Relaxed structures from a DFT study of PhSH adsorbed on Co(0001), with a full layer of H in fcc hollows

They can include metastable forms and reference structures, such as a clean host or a free molecule. Learned potentials proposed many of the starting structures, and made any amorphous part.

A slab (C6Co64H22S, net moment 115.7 μB), relaxed in r2SCAN+rVV10 with the first 32 atoms held:
93
Lattice="9.8533 0 0 -4.9267 8.5332 0 0 0 28" pbc="T T F"
Co 0 1.422 5
Co 2.463 1.422 5
Co 4.927 1.422 5
Co 7.39 1.422 5
Co -1.232 3.555 5
Co 1.232 3.555 5
Co 3.695 3.555 5
Co 6.158 3.555 5
Co -2.463 5.689 5
Co 0 5.689 5
Co 2.463 5.689 5
Co 4.927 5.689 5
Co -3.695 7.822 5
Co -1.232 7.822 5
Co 1.232 7.822 5
Co 3.695 7.822 5
Co 1.232 0.711 7.001
Co 3.695 0.711 7.001
Co 6.158 0.711 7.001
Co 8.622 0.711 7.001
Co 0 2.844 7.001
Co 2.463 2.844 7.001
Co 4.927 2.844 7.001
Co 7.39 2.844 7.001
Co -1.232 4.978 7.001
Co 1.232 4.978 7.001
Co 3.695 4.978 7.001
Co 6.158 4.978 7.001
Co -2.463 7.111 7.001
Co 0 7.111 7.001
Co 2.463 7.111 7.001
Co 4.927 7.111 7.001
Co -0.027 1.437 9.052
Co 2.437 1.437 9.054
Co 4.9 1.439 9.054
Co 7.364 1.44 9.053
Co -1.26 3.572 9.052
Co 1.205 3.571 9.051
Co 3.668 3.572 9.052
Co 6.13 3.572 9.055
Co -2.492 5.704 9.054
Co -0.029 5.703 9.052
Co 2.437 5.705 9.054
Co 4.9 5.705 9.056
Co -3.723 7.838 9.053
Co -1.259 7.837 9.053
Co 1.205 7.838 9.053
Co 3.668 7.837 9.055
Co 1.204 0.728 11.034
Co 3.669 0.725 11.026
Co 6.143 0.73 11.035
Co 8.592 0.721 11.032
Co -0.025 2.859 11.024
Co 2.436 2.857 11.03
Co 4.905 2.86 11.042
Co 7.358 2.861 11.038
Co -1.262 4.998 11.036
Co 1.207 4.999 11.028
Co 3.673 4.994 11.035
Co 6.132 4.992 11.04
Co -2.49 7.123 11.036
Co -0.023 7.114 11.031
Co 2.436 7.126 11.046
Co 4.901 7.125 11.038
H 2.432 0.006 11.946
H 4.92 0.003 11.929
H 1.209 2.146 11.95
H 8.594 2.146 11.944
H 3.677 2.154 11.948
H -0.024 4.286 11.94
H 2.441 4.284 11.943
H 7.367 0.012 11.975
H 9.829 0.014 11.956
H 6.13 2.144 11.978
H 4.9 4.276 11.971
H 7.374 4.278 11.97
H -1.256 6.42 11.969
H 1.211 6.411 11.973
H 3.672 6.413 11.969
H 6.136 6.416 11.968
H 4.675 1.523 14.47
H 1.266 4.753 14.646
C 2.352 1.544 14.732
C 2.399 2.939 14.694
C -0.013 3.026 14.717
H 3.355 3.451 14.669
H -0.93 3.603 14.703
C 1.219 3.67 14.687
S 3.8 0.544 14.755
C 1.116 0.893 14.752
H 8.842 1.122 14.758
C -0.057 1.637 14.751
H -3.852 8.343 14.76

A slab (C6Co64H22S, net moment 115.7 μB), relaxed in r2SCAN+rVV10 with the first 32 atoms held:
93
Lattice="9.8533 0 0 -4.9267 8.5332 0 0 0 28" pbc="T T F"
Co 0 1.422 5
Co 2.463 1.422 5
Co 4.927 1.422 5
Co 7.39 1.422 5
Co -1.232 3.555 5
Co 1.232 3.555 5
Co 3.695 3.555 5
Co 6.158 3.555 5
Co -2.463 5.689 5
Co 0 5.689 5
Co 2.463 5.689 5
Co 4.927 5.689 5
Co -3.695 7.822 5
Co -1.232 7.822 5
Co 1.232 7.822 5
Co 3.695 7.822 5
Co 1.232 0.711 7.001
Co 3.695 0.711 7.001
Co 6.158 0.711 7.001
Co 8.622 0.711 7.001
Co 0 2.844 7.001
Co 2.463 2.844 7.001
Co 4.927 2.844 7.001
Co 7.39 2.844 7.001
Co -1.232 4.978 7.001
Co 1.232 4.978 7.001
Co 3.695 4.978 7.001
Co 6.158 4.978 7.001
Co -2.463 7.111 7.001
Co 0 7.111 7.001
Co 2.463 7.111 7.001
Co 4.927 7.111 7.001
Co -0.024 1.436 9.05
Co 2.44 1.436 9.054
Co 4.903 1.437 9.053
Co 7.366 1.438 9.051
Co -1.258 3.571 9.051
Co 1.208 3.57 9.052
Co 3.67 3.57 9.053
Co 6.133 3.571 9.054
Co -2.489 5.703 9.055
Co -0.026 5.701 9.053
Co 2.44 5.703 9.055
Co 4.902 5.702 9.056
Co -3.72 7.835 9.052
Co -1.256 7.835 9.054
Co 1.207 7.835 9.053
Co 3.671 7.835 9.053
Co 1.208 0.728 11.031
Co 3.672 0.725 11.027
Co 6.145 0.728 11.031
Co 8.593 0.721 11.028
Co -0.023 2.857 11.024
Co 2.436 2.859 11.035
Co 4.905 2.861 11.035
Co 7.359 2.859 11.036
Co -1.26 4.996 11.038
Co 1.21 4.996 11.032
Co 3.671 4.991 11.039
Co 6.135 4.992 11.04
Co -2.486 7.121 11.042
Co -0.022 7.114 11.036
Co 2.438 7.126 11.046
Co 4.903 7.12 11.035
H 2.437 0.004 11.947
H 4.923 0.002 11.931
H 9.829 0.01 11.942
H 8.595 2.144 11.939
H 3.676 2.157 11.945
H -0.023 4.283 11.943
H 7.371 0.012 11.972
H 1.211 2.144 11.951
H 6.131 2.142 11.969
H 2.441 4.28 11.957
H 4.904 4.278 11.967
H 7.374 4.273 11.969
H -1.253 6.418 11.978
H 1.211 6.413 11.974
H 3.674 6.412 11.969
H 6.139 6.417 11.971
H -1.446 7.996 14.476
C 1.107 0.707 14.7
H 8.822 0.765 14.655
C -0.122 1.354 14.695
C 2.285 1.455 14.737
C -0.191 2.743 14.726
H -1.153 3.241 14.712
H -3.777 8.158 14.674
S 3.881 0.714 14.757
C 2.219 2.85 14.758
H 3.133 3.435 14.766
C 0.985 3.484 14.758
H 0.945 4.568 14.766

A slab (C6Co64H22S, net moment 115.7 μB), relaxed in r2SCAN+rVV10 with the first 32 atoms held:
93
Lattice="9.8533 0 0 -4.9267 8.5332 0 0 0 28" pbc="T T F"
Co 0 1.422 5
Co 2.463 1.422 5
Co 4.927 1.422 5
Co 7.39 1.422 5
Co -1.232 3.555 5
Co 1.232 3.555 5
Co 3.695 3.555 5
Co 6.158 3.555 5
Co -2.463 5.689 5
Co 0 5.689 5
Co 2.463 5.689 5
Co 4.927 5.689 5
Co -3.695 7.822 5
Co -1.232 7.822 5
Co 1.232 7.822 5
Co 3.695 7.822 5
Co 1.232 0.711 7.001
Co 3.695 0.711 7.001
Co 6.158 0.711 7.001
Co 8.622 0.711 7.001
Co 0 2.844 7.001
Co 2.463 2.844 7.001
Co 4.927 2.844 7.001
Co 7.39 2.844 7.001
Co -1.232 4.978 7.001
Co 1.232 4.978 7.001
Co 3.695 4.978 7.001
Co 6.158 4.978 7.001
Co -2.463 7.111 7.001
Co 0 7.111 7.001
Co 2.463 7.111 7.001
Co 4.927 7.111 7.001
Co 2.44 1.437 9.049
Co -3.72 7.835 9.048
Co -0.026 1.437 9.051
Co 4.903 1.437 9.053
Co 7.366 1.436 9.055
Co -1.258 3.569 9.052
Co 1.206 3.57 9.054
Co 3.671 3.57 9.053
Co 6.133 3.569 9.055
Co -2.488 5.701 9.054
Co -0.024 5.701 9.055
Co 2.439 5.702 9.057
Co 4.902 5.701 9.054
Co -1.255 7.835 9.053
Co 1.208 7.837 9.052
Co 3.67 7.837 9.054
Co 1.211 0.726 11.023
Co 3.671 0.722 11.026
Co 6.131 0.731 11.038
Co 8.598 0.723 11.03
Co -0.021 2.864 11.033
Co 2.435 2.861 11.03
Co 4.909 2.856 11.039
Co 7.357 2.861 11.039
Co -1.255 4.989 11.042
Co 1.206 4.991 11.042
Co 3.671 4.995 11.044
Co 6.136 4.989 11.036
Co -2.487 7.126 11.029
Co -0.019 7.123 11.034
Co 2.441 7.119 11.039
Co 4.899 7.117 11.032
H 2.438 0.017 11.944
H 7.353 0.006 11.947
H 9.85 0 11.932
H 3.674 2.149 11.943
H 8.603 2.162 11.939
H 4.91 0.009 11.953
H 1.2 2.141 11.952
H 6.139 2.14 11.983
H -0.02 4.276 11.975
H 2.443 4.278 11.968
H 4.905 4.277 11.965
H 7.37 4.282 11.973
H -1.249 6.412 11.953
H 1.211 6.411 11.969
H 3.677 6.419 11.978
H 6.134 6.409 11.95
H -0.786 2.12 14.534
C 3.178 1.187 14.745
C 1.826 1.505 14.743
H 3.91 1.986 14.728
H 1.513 2.543 14.731
C 0.872 0.486 14.755
S 8.993 0.801 14.771
H -1.975 6.342 14.768
H 5.476 6.889 14.752
C -2.286 7.38 14.769
C -3.64 7.684 14.761
H -0.277 8.152 14.758
C -1.333 8.394 14.761

A slab (C6Co64H22S, net moment 115.7 μB), relaxed in r2SCAN+rVV10 with the first 32 atoms held:
93
Lattice="9.8533 0 0 -4.9267 8.5332 0 0 0 28" pbc="T T F"
Co 0 1.422 5
Co 2.463 1.422 5
Co 4.927 1.422 5
Co 7.39 1.422 5
Co -1.232 3.555 5
Co 1.232 3.555 5
Co 3.695 3.555 5
Co 6.158 3.555 5
Co -2.463 5.689 5
Co 0 5.689 5
Co 2.463 5.689 5
Co 4.927 5.689 5
Co -3.695 7.822 5
Co -1.232 7.822 5
Co 1.232 7.822 5
Co 3.695 7.822 5
Co 1.232 0.711 7.001
Co 3.695 0.711 7.001
Co 6.158 0.711 7.001
Co 8.622 0.711 7.001
Co 0 2.844 7.001
Co 2.463 2.844 7.001
Co 4.927 2.844 7.001
Co 7.39 2.844 7.001
Co -1.232 4.978 7.001
Co 1.232 4.978 7.001
Co 3.695 4.978 7.001
Co 6.158 4.978 7.001
Co -2.463 7.111 7.001
Co 0 7.111 7.001
Co 2.463 7.111 7.001
Co 4.927 7.111 7.001
Co -1.254 7.835 9.048
Co -0.025 1.435 9.053
Co 2.439 1.436 9.053
Co 4.905 1.436 9.053
Co 7.367 1.435 9.054
Co -1.255 3.568 9.054
Co 1.207 3.569 9.053
Co 3.672 3.569 9.055
Co 6.135 3.568 9.051
Co -2.487 5.7 9.051
Co -0.023 5.7 9.055
Co 2.44 5.702 9.056
Co 4.902 5.702 9.054
Co -3.721 7.835 9.051
Co 1.209 7.835 9.054
Co 3.67 7.836 9.054
Co 1.21 0.725 11.028
Co 3.672 0.725 11.025
Co 6.139 0.726 11.035
Co 8.597 0.728 11.041
Co 7.366 2.847 11.033
Co -0.024 2.852 11.039
Co 2.439 2.859 11.035
Co 4.907 2.859 11.044
Co -1.252 4.99 11.028
Co 1.212 4.993 11.042
Co 3.675 4.987 11.04
Co 6.127 4.993 11.035
Co -2.491 7.124 11.024
Co -0.015 7.121 11.03
Co 2.436 7.123 11.044
Co 4.905 7.12 11.033
H 2.446 0.005 11.939
H 4.913 0.009 11.941
H 7.354 4.271 11.931
H -1.252 6.428 11.932
H 7.37 0.011 11.969
H 9.831 0.008 11.95
H 1.212 2.147 11.959
H 3.676 2.149 11.954
H 6.134 2.141 11.973
H 8.605 2.151 11.976
H -0.006 4.267 11.953
H 2.443 4.277 11.968
H 4.911 4.277 11.978
H 1.207 6.407 11.978
H 3.674 6.412 11.962
H 6.146 6.404 11.961
H 6.892 4.739 14.495
C 1.441 0.241 14.747
H 0.435 0.647 14.733
H 5.683 6.74 14.737
H 0.088 7.308 14.736
C -3.309 7.397 14.745
C 3.821 0.561 14.761
C 2.537 1.096 14.759
H 4.684 1.216 14.753
H 2.392 2.17 14.752
S -1.705 5.13 14.766
C -2.019 6.863 14.751
C -0.915 7.719 14.752

A slab (C6Co64H22S, net moment 98.6 μB), relaxed in rev-vdW-DF2 with the first 32 atoms held:
93
Lattice="9.8918 0 0 -4.9459 8.5665 0 0 0 28.1092" pbc="T T F"
Co 0 1.428 5.019
Co 2.473 1.428 5.019
Co 4.946 1.428 5.019
Co 7.419 1.428 5.019
Co -1.237 3.569 5.019
Co 1.237 3.569 5.019
Co 3.709 3.569 5.019
Co 6.182 3.569 5.019
Co -2.473 5.711 5.019
Co 0 5.711 5.019
Co 2.473 5.711 5.019
Co 4.946 5.711 5.019
Co -3.709 7.853 5.019
Co -1.237 7.853 5.019
Co 1.237 7.853 5.019
Co 3.709 7.853 5.019
Co 1.237 0.714 7.028
Co 3.709 0.714 7.028
Co 6.182 0.714 7.028
Co 8.656 0.714 7.028
Co 0 2.855 7.028
Co 2.473 2.855 7.028
Co 4.946 2.855 7.028
Co 7.419 2.855 7.028
Co -1.237 4.997 7.028
Co 1.237 4.997 7.028
Co 3.709 4.997 7.028
Co 6.182 4.997 7.028
Co -2.473 7.139 7.028
Co 0 7.139 7.028
Co 2.473 7.139 7.028
Co 4.946 7.139 7.028
Co -0.001 1.428 9.046
Co 2.473 1.428 9.049
Co 4.945 1.429 9.049
Co 7.417 1.429 9.046
Co -1.239 3.571 9.047
Co 1.235 3.571 9.045
Co 3.709 3.57 9.048
Co 6.181 3.571 9.047
Co -2.475 5.711 9.048
Co -0.002 5.711 9.046
Co 2.472 5.712 9.048
Co 4.945 5.711 9.049
Co -3.711 7.852 9.048
Co -1.238 7.853 9.049
Co 1.236 7.853 9.048
Co 3.708 7.852 9.048
Co 1.235 0.715 11.028
Co 3.708 0.714 11.032
Co 6.184 0.714 11.028
Co 8.652 0.714 11.025
Co -0.002 2.856 11.023
Co 2.469 2.857 11.027
Co 4.944 2.858 11.03
Co 7.415 2.856 11.03
Co -1.239 5 11.03
Co 1.234 5 11.025
Co 3.707 4.998 11.031
Co 6.181 4.998 11.033
Co -2.476 7.139 11.03
Co 0 7.137 11.027
Co 2.471 7.14 11.034
Co 4.944 7.139 11.03
H 9.884 0.002 11.945
H 1.232 2.142 11.945
H 8.648 2.144 11.943
H 3.704 2.156 11.944
H -0.006 4.289 11.943
H 2.465 4.288 11.947
H -2.485 8.563 11.948
H 0.009 8.561 11.942
H 7.414 0.004 11.957
H 6.174 2.143 11.955
H -2.473 4.284 11.956
H 4.939 4.284 11.957
H -1.242 6.431 11.955
H 1.231 6.426 11.955
H 3.706 6.427 11.957
H 6.177 6.431 11.956
H 4.611 1.914 14.501
C 2.12 2.939 14.743
H 2.985 3.607 14.723
H 0.7 4.554 14.727
H 8.929 0.577 14.793
C 1.184 0.703 14.773
S 3.899 0.79 14.757
C -0.099 1.246 14.789
C 2.303 1.55 14.759
C -0.283 2.63 14.777
H -1.289 3.052 14.775
C 0.831 3.47 14.751
H -3.626 8.185 14.764

A slab (C6Co64H22S, net moment 100.5 μB), relaxed in vdW-DF2 with the first 32 atoms held:
93
Lattice="10.2031 0 0 -5.1016 8.8362 0 0 0 28.994" pbc="T T F"
Co 0 1.472 5.178
Co 2.55 1.472 5.178
Co 5.102 1.472 5.178
Co 7.652 1.472 5.178
Co -1.276 3.681 5.178
Co 1.276 3.681 5.178
Co 3.826 3.681 5.178
Co 6.377 3.681 5.178
Co -2.55 5.891 5.178
Co 0 5.891 5.178
Co 2.55 5.891 5.178
Co 5.102 5.891 5.178
Co -3.826 8.1 5.178
Co -1.276 8.1 5.178
Co 1.276 8.1 5.178
Co 3.826 8.1 5.178
Co 1.276 0.736 7.25
Co 3.826 0.736 7.25
Co 6.377 0.736 7.25
Co 8.928 0.736 7.25
Co 0 2.945 7.25
Co 2.55 2.945 7.25
Co 5.102 2.945 7.25
Co 7.652 2.945 7.25
Co -1.276 5.155 7.25
Co 1.276 5.155 7.25
Co 3.826 5.155 7.25
Co 6.377 5.155 7.25
Co -2.55 7.363 7.25
Co 0 7.363 7.25
Co 2.55 7.363 7.25
Co 5.102 7.363 7.25
Co -0.004 1.474 9.33
Co 2.548 1.474 9.332
Co 5.099 1.475 9.334
Co 7.649 1.475 9.332
Co -1.281 3.685 9.331
Co 1.272 3.684 9.329
Co 3.824 3.685 9.331
Co 6.374 3.685 9.333
Co -2.555 5.893 9.333
Co -0.004 5.893 9.331
Co 2.548 5.894 9.333
Co 5.099 5.893 9.334
Co -3.83 8.101 9.333
Co -1.279 8.101 9.334
Co 1.272 8.102 9.334
Co 3.823 8.101 9.334
Co 1.269 0.74 11.375
Co 3.821 0.739 11.38
Co 6.375 0.74 11.38
Co 8.921 0.739 11.377
Co -0.006 2.949 11.368
Co 2.545 2.95 11.371
Co 7.645 2.949 11.38
Co 5.098 2.951 11.38
Co -1.282 5.161 11.379
Co 1.27 5.16 11.374
Co 3.821 5.158 11.38
Co 6.372 5.157 11.384
Co -2.557 7.366 11.38
Co -0.004 7.363 11.38
Co 2.545 7.366 11.384
Co 5.096 7.367 11.383
H 2.534 0.003 12.265
H 5.102 0 12.263
H 7.644 0.006 12.277
H 10.193 0.007 12.27
H 1.268 2.215 12.256
H 3.818 2.224 12.261
H 6.364 2.213 12.278
H 8.917 2.214 12.263
H -0.01 4.425 12.259
H 2.541 4.424 12.263
H 5.09 4.422 12.278
H 7.647 4.422 12.276
H -1.285 6.635 12.276
H 1.266 6.63 12.277
H 3.817 6.631 12.277
H 6.368 6.634 12.277
H 4.676 1.818 15.061
H 3.293 3.755 15.247
H 1.185 5.037 15.225
H 1.044 0.075 15.302
S 3.8 0.82 15.304
C 1.077 1.158 15.299
H 9.143 1.368 15.299
C 2.314 1.826 15.287
C -0.113 1.893 15.297
C 2.346 3.23 15.262
C -0.083 3.292 15.273
H -1.007 3.858 15.258
C 1.149 3.955 15.254
